Relaxed structures: Im-3m Li(110) on P4/mmm NbIr(101)

5 cells of Li(110) on 3 of NbIr(101), with [1-1-3] along [1-1-1]; the film is strained by +0.6% and −4.3% in the plane and +0.8% along its normal. The learned potential PET-MAD placed the film on the substrate, for up to three pairs of terminations. DFT then relaxed up to 6 Å on each side of the interface, with the rest of the substrate held and the rest of the film rigid, and the same atoms of each slab alone.

The interface (Ir18Li25Nb18), relaxed in r2SCAN+rVV10:
61
Lattice="2.8529 4.7974 0 -5.7058 4.7974 0 0 0 38.4" pbc="T T F"
Nb 0.001 0.374 7.393
Nb -2.852 5.171 7.393
Nb 0.001 5.171 7.393
Ir -1.422 2.772 7.585
Ir 1.431 2.772 7.585
Ir -1.422 7.569 7.585
Ir -4.279 5.251 9.614
Ir -1.427 5.251 9.614
Ir 1.426 5.251 9.614
Nb -2.854 2.817 9.837
Nb -0.001 2.817 9.837
Nb -2.854 7.615 9.837
Ir -1.426 2.107 12.058
Nb -2.853 4.505 12.058
Nb 0 4.505 12.058
Ir -4.279 6.904 12.058
Ir -1.426 6.904 12.058
Nb -2.853 9.303 12.058
Nb 0 1.404 14.352
Ir -4.279 3.803 14.352
Ir -1.426 3.803 14.352
Ir 1.426 3.803 14.352
Nb -2.853 6.202 14.352
Nb 0 6.202 14.352
Nb -0.004 3.086 16.549
Nb -2.856 3.091 16.551
Nb -2.849 7.889 16.55
Ir -4.285 5.465 16.789
Ir -1.419 5.467 16.773
Ir 1.424 5.452 16.776
Ir 1.421 3.091 18.825
Ir -1.424 3.172 18.82
Ir -1.425 7.968 18.829
Nb -2.804 5.538 19.011
Nb -0.084 0.712 19.067
Nb 0.066 5.537 19.093
Li -2.902 3.079 21.04
Li -0.025 3.094 21.016
Li -2.852 7.999 21.079
Li -4.222 5.646 21.608
Li -1.386 5.384 21.657
Li 1.397 5.587 22.484
Li 1.063 2.937 23.875
Li -1.897 3.432 23.888
Li -4.646 4.635 24.03
Li -1.853 6.535 23.988
Li -0.387 1.709 26.353
Li -0.387 4.587 26.353
Li -3.24 5.546 26.353
Li -0.387 7.466 26.353
Li -3.24 8.425 26.353
Li 1.045 2.664 28.78
Li -1.808 3.623 28.78
Li -4.661 4.583 28.78
Li 1.045 5.542 28.78
Li -1.808 6.502 28.78
Li -0.387 1.713 31.153
Li -0.387 4.591 31.153
Li -3.24 5.551 31.153
Li -0.387 7.47 31.153
Li -3.24 8.429 31.153

The strained slab of Im-3m Li(110) alone (Li25), relaxed in r2SCAN+rVV10:
25
Lattice="2.8529 4.7974 0 -5.7058 4.7974 0 0 0 23.04" pbc="T T F"
Li -0.363 1.704 6.723
Li -0.363 4.582 6.723
Li -3.216 5.542 6.723
Li -0.363 7.461 6.723
Li -3.216 8.42 6.723
Li 1.068 2.658 9.094
Li -1.785 3.617 9.094
Li -4.638 4.577 9.094
Li 1.068 5.536 9.094
Li -1.785 6.495 9.094
Li -0.362 1.698 11.517
Li -0.363 4.577 11.517
Li -3.215 5.536 11.517
Li -0.362 7.455 11.517
Li -3.215 8.415 11.517
Li 1.069 2.654 13.945
Li -1.783 3.613 13.945
Li -4.636 4.573 13.945
Li 1.07 5.532 13.945
Li -1.783 6.492 13.945
Li -0.363 1.702 16.317
Li -0.363 4.581 16.317
Li -3.215 5.54 16.317
Li -0.363 7.459 16.317
Li -3.215 8.419 16.317
